Relaxed crystal structures

CsLuS2 (P63/mmc), relaxed in r2SCAN+rVV10:
{"group": "P6_3/mmc", "cell": {"a": 3.97, "c": 15.962}, "sites": [["Cs", "2c", "1/3", "2/3", 0.25], ["Lu", "2a", 0, 0, 0], ["S", "4f", "1/3", "2/3", 0.5902]]}

Cs2LaLuS4 (P-3m1), relaxed in r2SCAN+rVV10:
{"group": "P-3m1", "cell": {"a": 4.137, "c": 16.041}, "sites": [["Lu", "1a", 0, 0, 0], ["La", "1b", 0, 0, 0.5], ["Cs", "2d", "1/3", "2/3", 0.2431], ["S", "2d", "2/3", "1/3", 0.0858], ["S", "2d", "2/3", "1/3", 0.4001]]}

RbBa2LuS4 (Cmmm), relaxed in r2SCAN+rVV10:
{"group": "Cmmm", "cell": {"a": 9.042, "b": 12.322, "c": 4.212}, "sites": [["Lu", "2a", 0, 0, 0], ["Rb", "2b", 0.5, 0, 0], ["Ba", "4f", 0.25, 0.25, 0.5], ["S", "4h", 0.202, 0, 0.5], ["S", "4i", 0, 0.2219, 0]]}

CsBa2LuS4 (Cmmm), relaxed in r2SCAN+rVV10:
{"group": "Cmmm", "cell": {"a": 9.189, "b": 12.421, "c": 4.209}, "sites": [["Lu", "2a", 0, 0, 0], ["Cs", "2b", 0.5, 0, 0], ["Ba", "4f", 0.25, 0.25, 0.5], ["S", "4h", 0.1969, 0, 0.5], ["S", "4i", 0, 0.2201, 0]]}

CsRa2LuS4 (Cmmm), relaxed in r2SCAN+rVV10:
{"group": "Cmmm", "cell": {"a": 9.379, "b": 12.63, "c": 4.268}, "sites": [["Lu", "2a", 0, 0, 0], ["Cs", "2b", 0.5, 0, 0], ["Ra", "4f", 0.25, 0.25, 0.5], ["S", "4h", 0.1939, 0, 0.5], ["S", "4i", 0, 0.2169, 0]]}

Ba2LuSbS2 (I4/mmm), relaxed in r2SCAN+rVV10:
{"group": "I4/mmm", "cell": {"a": 4.407, "c": 18.904}, "sites": [["Lu", "2a", 0, 0, 0], ["Sb", "2b", 0, 0, 0.5], ["S", "4e", 0, 0, 0.1526], ["Ba", "4e", 0, 0, 0.3289]]}
